Relaxed structures from a DFT study of In(NMe2)3 adsorbed on hydroxylated α-Al2O3(0001), with 15.3 bridging OH per nm²

They can include metastable forms and reference structures, such as a clean host or a free molecule. Learned potentials proposed many of the starting structures, and made any amorphous part.

The free adsorbate (C6H18InN3), relaxed in r2SCAN+rVV10:
28
C6H18InN3
In 0.002 0.035 0.038
C -2.991 -0.501 0.042
N -1.722 -0.876 0.624
C -1.877 -1.45 1.941
H -3.648 -1.38 -0.036
H -3.536 0.252 0.636
H -2.854 -0.104 -0.966
H -0.909 -1.72 2.368
H -2.486 -2.365 1.893
H -2.376 -0.77 2.65
C 1.809 -2.161 1.114
N 1.772 -0.904 0.402
C 3.016 -0.178 0.517
H 2.619 -2.795 0.724
H 1.989 -2.044 2.196
H 0.873 -2.709 0.984
H 3.844 -0.762 0.087
H 3.29 0.043 1.562
H 2.968 0.772 -0.02
C 1.109 1.782 -2.19
N -0.08 1.421 -1.45
C -1.069 2.476 -1.463
H 0.852 2.005 -3.236
H 1.617 2.674 -1.79
H 1.826 0.958 -2.198
H -0.693 3.423 -1.043
H -1.389 2.689 -2.494
H -1.955 2.189 -0.894

A slab (Al49C6H39InN3O84), relaxed in r2SCAN+rVV10 with the first 35 atoms held:
182
Lattice="12.5758 0 0 -6.2879 10.891 0 0 0 31" pbc="T T F"
Al 0.001 0 5
Al 8.085 1.556 5
Al 3.594 3.112 5
Al -0.897 4.668 5
Al 7.187 6.224 5
Al 2.696 7.78 5
Al -1.796 9.335 5
O 11.002 0.59 5.137
O 1.299 1.069 5.137
O 3.871 1.453 5.137
O 6.511 2.146 5.137
O 9.383 2.625 5.137
O -0.621 3.009 5.137
O 2.019 3.702 5.137
O 4.892 4.181 5.137
O 7.464 4.565 5.137
O -2.472 5.258 5.137
O 0.401 5.737 5.137
O 2.972 6.121 5.137
O 5.612 6.814 5.137
O -4.091 7.293 5.137
O -1.519 7.677 5.137
O 1.121 8.369 5.137
O 3.994 8.848 5.137
O 6.565 9.233 5.137
O -3.37 9.925 5.137
O -0.498 10.404 5.137
O 2.074 10.789 5.137
Al 5.391 1.038 6.002
Al 0.899 2.594 6.002
Al 8.984 4.149 6.002
Al 4.492 5.705 6.002
Al 0.001 7.261 6.002
Al -4.49 8.817 6.002
Al 3.594 10.373 6.002
Al 2.695 0.521 6.279
Al 10.78 2.076 6.281
Al 6.289 3.631 6.282
Al 1.797 5.188 6.283
Al -2.695 6.74 6.282
Al 5.389 8.297 6.281
Al 0.9 9.854 6.281
O 4.277 0.067 7.276
O 6.792 0.558 7.278
O 9.6 0.93 7.277
O -0.214 1.623 7.278
O 2.298 2.115 7.279
O 5.11 2.49 7.277
O 7.871 3.174 7.282
O 10.383 3.671 7.28
O 0.612 4.047 7.278
O 3.379 4.735 7.278
O 5.891 5.226 7.279
O 8.697 5.599 7.281
O -1.118 6.292 7.284
O 1.397 6.783 7.28
O 4.208 7.155 7.28
O 6.968 7.843 7.28
O -3.096 8.339 7.281
O -0.287 8.713 7.28
O 2.48 9.399 7.281
O 4.996 9.89 7.28
O -4.778 10.265 7.274
Al 0.003 0.001 8.142
Al -1.799 9.34 8.144
Al 8.093 1.551 8.152
Al 3.597 3.116 8.152
Al -0.898 4.668 8.156
Al 7.184 6.221 8.152
Al 2.696 7.776 8.155
Al 5.396 1.039 8.604
Al 0.898 2.598 8.613
Al 8.982 4.146 8.615
Al 4.486 5.704 8.616
Al -0.01 7.265 8.616
Al -4.495 8.811 8.602
Al 3.597 10.364 8.615
O 3.881 1.688 9.445
O 8.367 0.115 9.466
O 11.194 0.48 9.453
O 1.111 0.948 9.46
O 6.702 2.021 9.468
O 9.205 2.515 9.47
O -0.618 3.234 9.469
O 2.203 3.605 9.452
O 4.704 4.074 9.47
O 7.454 4.77 9.466
O -2.295 5.147 9.475
O 0.205 5.638 9.47
O 2.968 6.342 9.469
O 5.787 6.692 9.48
O 8.28 7.178 9.466
O -1.54 7.908 9.468
O 1.302 8.257 9.47
O 3.809 8.735 9.469
O 6.576 9.434 9.479
O -3.2 9.846 9.457
O -0.682 10.3 9.463
Al 2.72 0.581 10.366
Al 10.797 2.069 10.389
Al 6.28 3.597 10.391
Al 1.791 5.187 10.39
Al -2.718 6.752 10.405
Al 5.389 8.288 10.429
Al 0.905 9.849 10.392
Al 8.078 1.564 10.725
Al 3.56 3.137 10.735
Al -0.93 4.707 10.731
Al 7.138 6.183 10.716
Al 2.676 7.794 10.726
Al -1.808 9.36 10.703
Al 6.261 10.878 10.699
H -4.294 9.567 11.432
O 2.412 2.005 11.527
O -3.053 8.301 11.536
O 6.951 0.433 11.618
O 9.625 1.097 11.57
O -0.371 1.514 11.625
H 0.393 2.12 11.594
O 5.104 2.622 11.557
O 7.665 3.079 11.633
O -2.027 3.544 11.62
O 0.61 4.228 11.573
O 3.161 4.652 11.641
O 6.021 5.061 11.613
O 8.696 5.765 11.57
O -1.357 6.232 11.63
O 1.545 6.67 11.613
O 4.207 7.32 11.596
O -0.286 8.87 11.559
O 2.279 9.318 11.632
O 5.158 9.764 11.582
H 3.043 9.922 11.639
O -4.735 10.421 11.645
O -2.226 10.869 11.623
H 4.791 0.622 11.671
H 8.413 3.7 11.654
H 3.913 5.268 11.672
H -0.622 6.865 11.675
O 6.742 7.669 11.681
H 7.598 8.109 11.711
H 7.358 0.131 12.434
H -1.618 3.269 12.444
H 6.411 4.782 12.444
H 1.945 6.384 12.438
H 9.772 1.353 12.48
H 2.494 1.806 12.504
H 5.26 2.843 12.475
H 0.789 4.476 12.479
H 8.9 6.001 12.476
H 4.365 7.652 12.481
H -2.998 8.34 12.55
H -0.132 9.085 12.478
H 5.437 9.702 12.54
In -4.588 10.389 13.839
H 11.546 1.007 14.003
N -3.235 8.76 14.124
H -1.501 9.935 14.087
H 4.452 1.062 14.164
N 2.392 1.462 14.156
H 0.509 2.389 14.15
H 7.945 7.196 14.237
N 5.942 9.928 14.179
H 6.052 7.839 14.366
H 4.01 2.732 14.544
H 1.875 3.462 14.486
H -1.242 8.235 14.524
H 4.03 10.725 14.497
C 11.372 0.125 14.622
C -1.918 9.095 14.646
C 3.724 1.678 14.693
C 1.466 2.457 14.671
H -2.966 6.749 14.652
C -3.728 7.539 14.744
H 4.484 8.545 14.767
C 5.573 8.691 14.848
H 11.505 0.402 15.68
H -1.915 9.359 15.716
H 3.815 1.477 15.773
H 1.278 2.379 15.754
H -3.957 7.636 15.817
H 5.81 8.665 15.924

A slab (Al49C6H39InN3O84), relaxed in r2SCAN+rVV10 with the first 35 atoms held:
182
Lattice="12.5758 0 0 -6.2879 10.891 0 0 0 31" pbc="T T F"
Al 0.001 0 5
Al 8.085 1.556 5
Al 3.594 3.112 5
Al -0.897 4.668 5
Al 7.187 6.224 5
Al 2.696 7.78 5
Al -1.796 9.335 5
O 11.002 0.59 5.137
O 1.299 1.069 5.137
O 3.871 1.453 5.137
O 6.511 2.146 5.137
O 9.383 2.625 5.137
O -0.621 3.009 5.137
O 2.019 3.702 5.137
O 4.892 4.181 5.137
O 7.464 4.565 5.137
O -2.472 5.258 5.137
O 0.401 5.737 5.137
O 2.972 6.121 5.137
O 5.612 6.814 5.137
O -4.091 7.293 5.137
O -1.519 7.677 5.137
O 1.121 8.369 5.137
O 3.994 8.848 5.137
O 6.565 9.233 5.137
O -3.37 9.925 5.137
O -0.498 10.404 5.137
O 2.074 10.789 5.137
Al 5.391 1.038 6.002
Al 0.899 2.594 6.002
Al 8.984 4.149 6.002
Al 4.492 5.705 6.002
Al 0.001 7.261 6.002
Al -4.49 8.817 6.002
Al 3.594 10.373 6.002
Al 2.699 0.522 6.279
Al 10.778 2.078 6.278
Al 6.289 3.632 6.285
Al 1.798 5.186 6.283
Al -2.695 6.741 6.283
Al 5.391 8.294 6.279
Al 0.897 9.854 6.28
O 4.272 0.067 7.28
O 6.788 0.558 7.278
O 9.595 0.932 7.282
O -0.216 1.624 7.268
O 2.301 2.12 7.276
O 5.108 2.491 7.282
O 7.871 3.176 7.286
O 10.383 3.667 7.284
O 0.612 4.044 7.279
O 3.381 4.739 7.282
O 5.892 5.229 7.283
O 8.701 5.598 7.282
O -1.116 6.286 7.282
O 1.398 6.78 7.28
O 4.209 7.162 7.284
O 6.971 7.841 7.281
O -3.094 8.339 7.28
O -0.286 8.711 7.277
O 2.479 9.399 7.282
O 4.989 9.893 7.269
O -4.773 10.264 7.266
Al 0.004 0.001 8.098
Al -1.798 9.337 8.147
Al 8.078 1.554 8.161
Al 3.6 3.118 8.166
Al -0.898 4.663 8.157
Al 7.19 6.218 8.165
Al 2.693 7.775 8.152
Al 5.387 1.048 8.616
Al 0.913 2.6 8.608
Al 8.977 4.146 8.621
Al 4.494 5.705 8.621
Al -0.01 7.256 8.611
Al -4.491 8.808 8.61
Al 3.585 10.378 8.6
O 11.201 0.487 9.442
O 1.132 0.95 9.429
O 6.55 9.445 9.434
O 8.358 0.109 9.469
O 3.874 1.683 9.467
O 6.706 2.03 9.474
O 9.204 2.507 9.477
O -0.612 3.217 9.474
O 2.211 3.609 9.452
O 4.709 4.079 9.478
O 7.464 4.79 9.478
O -2.288 5.135 9.478
O 0.21 5.629 9.469
O 2.977 6.358 9.473
O 5.792 6.708 9.483
O 8.294 7.183 9.467
O -1.53 7.898 9.459
O 1.299 8.256 9.461
O 3.803 8.768 9.486
O -3.203 9.817 9.482
O -0.692 10.296 9.451
Al 2.724 0.543 10.432
Al 10.785 2.062 10.379
Al 6.295 3.625 10.404
Al 1.802 5.187 10.386
Al -2.703 6.74 10.393
Al 5.378 8.299 10.402
Al 0.867 9.848 10.373
Al -6.237 10.887 10.595
Al 8.094 1.562 10.746
Al -0.919 4.681 10.736
Al 2.657 7.809 10.725
Al -1.819 9.355 10.712
Al 3.562 3.121 10.756
Al 7.158 6.27 10.753
O 2.418 1.993 11.542
O 6.934 0.446 11.598
O 9.66 1.029 11.574
O -0.328 1.497 11.619
H 0.413 2.138 11.578
O 5.12 2.656 11.569
O 7.681 3.083 11.64
O 10.542 3.515 11.596
O 0.627 4.212 11.566
O 3.167 4.658 11.638
O 6.044 5.11 11.627
O 8.699 5.78 11.59
O -1.336 6.204 11.634
O 1.541 6.669 11.609
O 4.184 7.397 11.609
O 6.745 7.817 11.569
O -2.961 8.243 11.595
O -0.296 8.862 11.554
O 2.193 9.307 11.645
H -4.573 9.51 11.646
H 4.391 10.419 11.576
O -4.791 10.462 11.638
O -2.206 10.861 11.618
H 4.805 0.614 11.673
H 8.428 3.705 11.665
H 3.933 5.254 11.675
H -0.584 6.82 11.663
O 5.201 9.881 11.653
H 2.786 10.065 11.699
H 1.943 6.384 12.433
H -2.607 7.98 12.447
H 7.227 0.196 12.476
H 2.215 1.802 12.513
H 5.264 2.849 12.495
H -1.775 3.245 12.479
H 0.817 4.45 12.473
H 6.423 4.814 12.458
H 8.886 6.048 12.49
H 4.346 7.741 12.489
H 6.719 8.147 12.52
H -0.107 9.103 12.46
H 9.968 1.088 12.55
In 0.059 0.069 13.551
H 3.366 9.778 13.868
N 10.617 0.753 14.049
N 1.62 1.467 14.041
H -3.743 9.092 13.954
H 3.222 0.119 14.114
H 0.417 3.183 14.074
N 6.748 8.898 14.057
H 8.655 0.175 14.543
H -1.448 2.748 14.52
H 2.107 3.452 14.519
H -4.314 7.498 14.482
H 4.756 8.35 14.468
C 3.387 10.645 14.53
C 1.262 2.75 14.613
C -4.499 8.585 14.553
C 2.82 0.955 14.685
H 3.595 1.737 14.693
H 5.953 7.082 14.767
C 5.766 8.166 14.837
C 10.495 1.937 14.886
H 9.456 2.3 14.879
H -4.341 8.859 15.608
H 3.592 10.296 15.555
H 2.673 0.644 15.732
H 0.99 2.713 15.681
H 10.768 1.767 15.941
H 5.77 8.418 15.91

A slab (Al49C6H39InN3O84), relaxed in r2SCAN+rVV10 with the first 35 atoms held:
182
Lattice="12.5758 0 0 -6.2879 10.891 0 0 0 31" pbc="T T F"
Al 0.001 0 5
Al 8.085 1.556 5
Al 3.594 3.112 5
Al -0.897 4.668 5
Al 7.187 6.224 5
Al 2.696 7.78 5
Al -1.796 9.335 5
O 11.002 0.59 5.137
O 1.299 1.069 5.137
O 3.871 1.453 5.137
O 6.511 2.146 5.137
O 9.383 2.625 5.137
O -0.621 3.009 5.137
O 2.019 3.702 5.137
O 4.892 4.181 5.137
O 7.464 4.565 5.137
O -2.472 5.258 5.137
O 0.401 5.737 5.137
O 2.972 6.121 5.137
O 5.612 6.814 5.137
O -4.091 7.293 5.137
O -1.519 7.677 5.137
O 1.121 8.369 5.137
O 3.994 8.848 5.137
O 6.565 9.233 5.137
O -3.37 9.925 5.137
O -0.498 10.404 5.137
O 2.074 10.789 5.137
Al 5.391 1.038 6.002
Al 0.899 2.594 6.002
Al 8.984 4.149 6.002
Al 4.492 5.705 6.002
Al 0.001 7.261 6.002
Al -4.49 8.817 6.002
Al 3.594 10.373 6.002
Al 2.695 0.521 6.278
Al 10.78 2.075 6.281
Al 6.288 3.632 6.284
Al 1.799 5.187 6.282
Al -2.695 6.74 6.279
Al 5.389 8.297 6.284
Al 0.9 9.853 6.28
O 4.273 0.066 7.274
O 6.789 0.558 7.279
O 9.595 0.932 7.281
O -0.216 1.621 7.277
O 2.301 2.118 7.278
O 5.109 2.49 7.279
O 7.87 3.175 7.285
O 10.381 3.668 7.28
O 0.615 4.046 7.275
O 3.38 4.738 7.281
O 5.892 5.229 7.284
O 8.699 5.598 7.28
O -1.115 6.286 7.278
O 1.4 6.783 7.282
O 4.209 7.16 7.285
O 6.969 7.844 7.282
O -3.094 8.339 7.27
O -0.283 8.711 7.273
O 2.478 9.401 7.284
O 4.99 9.893 7.279
O -4.776 10.266 7.277
Al -0.896 4.664 8.149
Al -1.797 9.334 8.123
Al 6.284 10.889 8.147
Al 8.085 1.55 8.154
Al 3.6 3.122 8.161
Al 7.187 6.221 8.16
Al 2.698 7.779 8.161
Al 5.393 1.044 8.605
Al 0.905 2.6 8.606
Al 8.975 4.145 8.614
Al 4.495 5.712 8.627
Al 0.002 7.256 8.609
Al -4.502 8.814 8.603
Al 3.586 10.37 8.614
O 1.114 0.954 9.444
O -1.537 7.888 9.439
O -0.692 10.297 9.447
O 8.358 0.113 9.483
O 11.184 0.482 9.463
O 3.88 1.673 9.457
O 6.699 2.035 9.468
O 9.204 2.511 9.478
O -0.617 3.236 9.455
O 2.208 3.601 9.455
O 4.705 4.077 9.477
O 7.462 4.788 9.472
O -2.29 5.136 9.469
O 0.211 5.63 9.466
O 2.976 6.352 9.477
O 5.796 6.714 9.49
O 8.305 7.188 9.454
O 1.296 8.258 9.473
O 3.799 8.754 9.484
O 6.565 9.458 9.467
O -3.188 9.809 9.47
Al 2.7 0.544 10.358
Al 10.804 2.074 10.364
Al 6.285 3.626 10.403
Al 1.802 5.186 10.395
Al -2.707 6.731 10.361
Al 5.382 8.316 10.443
Al 0.864 9.836 10.42
Al 0.029 0.019 10.717
Al 8.065 1.562 10.72
Al 3.549 3.111 10.75
Al -0.921 4.689 10.724
Al 7.16 6.258 10.736
Al 2.666 7.809 10.735
Al -1.788 9.331 10.66
H -4.717 9.432 11.428
O 2.413 1.962 11.535
O 6.915 0.453 11.589
O 9.619 1.046 11.609
O -0.397 1.543 11.588
H 0.363 2.153 11.615
O 5.106 2.647 11.582
O 7.679 3.079 11.635
O -2.035 3.533 11.613
O 0.616 4.215 11.569
O 3.159 4.643 11.641
O 6.051 5.099 11.624
O 8.713 5.788 11.565
O -1.323 6.226 11.615
O 1.535 6.669 11.6
H -0.554 6.825 11.63
O 4.189 7.375 11.623
O 6.785 7.792 11.574
O -0.306 8.889 11.563
O 5.225 9.805 11.65
O -4.704 10.395 11.595
O -2.214 10.854 11.623
H 4.812 0.599 11.698
H 8.422 3.706 11.655
H 3.913 5.253 11.689
O -2.886 8.255 11.675
O 2.211 9.308 11.658
H 2.814 10.055 11.716
H 4.43 10.341 11.749
H -2.314 7.839 12.335
H -1.607 3.257 12.428
H 7.167 0.168 12.47
H 9.721 1.441 12.478
H 2.473 1.72 12.525
H 5.222 2.933 12.488
H 0.803 4.442 12.479
H 6.437 4.821 12.458
H 8.865 6.066 12.469
H 1.891 6.419 12.455
H 4.348 7.765 12.485
H 7.089 8.083 12.498
H -0.456 9.132 12.515
In -3.348 10.081 13.515
H 0.369 0.914 13.845
H 5.681 0.558 13.933
N -4.846 8.577 13.972
N 2.438 1.202 14.069
H -3.465 6.991 14.123
N -1.327 9.48 14.079
H 6.06 9.84 14.111
H 0.833 2.515 14.414
C 1.068 1.439 14.493
H 4.357 1.967 14.478
H 7.437 6.569 14.536
H -1.524 7.412 14.459
C 8.203 7.361 14.606
H 0.547 10.284 14.606
C -0.518 10.576 14.584
H 5.794 8.198 14.695
C 6.525 9.023 14.658
C 3.333 2.042 14.843
H 3.027 3.096 14.75
C -1.094 8.309 14.91
H -0.013 8.127 15
H 0.875 1.15 15.539
H 5.516 0.006 15.608
H -4.134 7.473 15.676
H 6.696 9.338 15.7
H 3.345 1.806 15.919
H -1.488 8.393 15.937

A slab (Al49C6H39InN3O84), relaxed in r2SCAN+rVV10 with the first 35 atoms held:
182
Lattice="12.5758 0 0 -6.2879 10.891 0 0 0 31" pbc="T T F"
Al 0.001 0 5
Al 8.085 1.556 5
Al 3.594 3.112 5
Al -0.897 4.668 5
Al 7.187 6.224 5
Al 2.696 7.78 5
Al -1.796 9.335 5
O 11.002 0.59 5.137
O 1.299 1.069 5.137
O 3.871 1.453 5.137
O 6.511 2.146 5.137
O 9.383 2.625 5.137
O -0.621 3.009 5.137
O 2.019 3.702 5.137
O 4.892 4.181 5.137
O 7.464 4.565 5.137
O -2.472 5.258 5.137
O 0.401 5.737 5.137
O 2.972 6.121 5.137
O 5.612 6.814 5.137
O -4.091 7.293 5.137
O -1.519 7.677 5.137
O 1.121 8.369 5.137
O 3.994 8.848 5.137
O 6.565 9.233 5.137
O -3.37 9.925 5.137
O -0.498 10.404 5.137
O 2.074 10.789 5.137
Al 5.391 1.038 6.002
Al 0.899 2.594 6.002
Al 8.984 4.149 6.002
Al 4.492 5.705 6.002
Al 0.001 7.261 6.002
Al -4.49 8.817 6.002
Al 3.594 10.373 6.002
Al 2.695 0.52 6.281
Al 10.778 2.073 6.281
Al 6.29 3.632 6.282
Al 1.799 5.187 6.28
Al -2.695 6.743 6.281
Al 5.391 8.299 6.282
Al 0.9 9.854 6.28
O 4.275 0.064 7.276
O 6.788 0.558 7.275
O 9.595 0.931 7.279
O -0.219 1.623 7.281
O 2.295 2.117 7.276
O 5.105 2.487 7.277
O 7.869 3.179 7.28
O 10.382 3.669 7.279
O 0.613 4.045 7.282
O 3.376 4.732 7.278
O 5.894 5.23 7.278
O 8.702 5.603 7.281
O -1.111 6.287 7.282
O 1.399 6.78 7.282
O 4.21 7.156 7.278
O 6.973 7.847 7.282
O -3.091 8.343 7.28
O -0.281 8.711 7.278
O 2.477 9.398 7.281
O 4.99 9.894 7.276
O -4.773 10.273 7.286
Al -0.901 4.664 8.148
Al -1.792 9.337 8.14
Al 8.083 1.552 8.154
Al 3.594 3.111 8.151
Al 7.191 6.227 8.157
Al 2.7 7.777 8.153
Al 6.281 10.889 8.155
Al 5.389 1.042 8.605
Al 0.894 2.598 8.604
Al 8.976 4.149 8.612
Al 4.501 5.705 8.61
Al 0.004 7.256 8.611
Al -4.49 8.827 8.619
Al 3.584 10.37 8.615
O 4.715 4.073 9.449
O 8.353 0.113 9.468
O 11.183 0.472 9.469
O 1.097 0.983 9.471
O 3.86 1.658 9.457
O 6.701 2.031 9.459
O 9.193 2.515 9.457
O -0.623 3.226 9.477
O 2.204 3.586 9.47
O 7.469 4.796 9.469
O -2.284 5.146 9.465
O 0.224 5.62 9.477
O 2.979 6.345 9.459
O 5.802 6.705 9.47
O 8.306 7.198 9.472
O -1.523 7.891 9.45
O 1.304 8.248 9.474
O 3.807 8.742 9.467
O 6.563 9.461 9.46
O -3.176 9.824 9.489
O -0.684 10.302 9.463
Al 2.659 0.539 10.399
Al 10.749 2.056 10.377
Al 6.302 3.632 10.412
Al 1.826 5.179 10.368
Al -2.691 6.74 10.385
Al 5.393 8.302 10.389
Al 0.896 9.838 10.412
Al -0.007 0.023 10.736
Al 8.045 1.571 10.727
Al 3.639 3.124 10.718
Al -0.916 4.678 10.713
Al 7.169 6.25 10.735
Al 2.672 7.796 10.727
Al -1.792 9.332 10.692
H 4.912 0.662 11.445
O 5.162 2.658 11.514
O 4.169 0.042 11.629
O 6.929 0.442 11.623
O 9.581 1.086 11.56
O -0.494 1.527 11.648
O 7.688 3.106 11.621
O 10.511 3.563 11.587
H 8.453 3.704 11.632
O 0.627 4.149 11.614
O 3.179 4.647 11.604
O 6.039 5.124 11.607
O 8.719 5.792 11.576
O -1.297 6.202 11.626
O 1.555 6.636 11.612
H -0.552 6.83 11.645
O 4.215 7.326 11.572
O 6.77 7.78 11.627
O -2.9 8.241 11.643
H 7.507 8.414 11.649
O -0.278 8.888 11.568
O 2.28 9.316 11.631
O 5.151 9.783 11.618
H 3.036 9.927 11.644
O -4.752 10.488 11.564
O 2.566 2.001 11.669
H 0.102 2.281 11.713
H 3.935 5.256 11.654
H 1.754 2.499 11.803
H 7.319 0.094 12.43
H 6.356 4.79 12.45
H 1.979 6.368 12.431
H -2.414 7.895 12.399
H 5.557 9.498 12.441
H 9.781 1.302 12.469
H 5.182 2.618 12.518
H -1.778 3.316 12.467
H 0.735 4.567 12.473
H 8.866 6.063 12.482
H 4.382 7.592 12.475
H -0.304 9.176 12.517
H -4.595 10.705 12.537
In 4.135 0.314 13.817
H 3.082 3.273 13.972
H -4.218 8.73 13.991
N 4.913 2.266 14.127
H 6.976 1.895 14.239
N -0.768 9.631 14.21
N -4.208 10.823 14.15
H 1.521 1.947 14.333
H -2.267 8.146 14.355
H 0.968 10.815 14.44
H 4.416 4.261 14.546
H -0.607 7.547 14.482
H 0.224 0.787 14.617
C 3.964 3.26 14.611
H 1.219 9.079 14.613
H 6.86 9.435 14.586
C -4.619 9.516 14.634
C -1.277 8.38 14.749
C 1.294 0.98 14.781
C 6.195 2.411 14.798
H 6.477 3.473 14.818
C 0.52 9.901 14.828
H 3.651 3.112 15.657
H -4.333 9.305 15.677
H 6.21 2.058 15.842
H -1.365 8.384 15.848
H 1.448 1.06 15.869
H 0.466 10.006 15.925
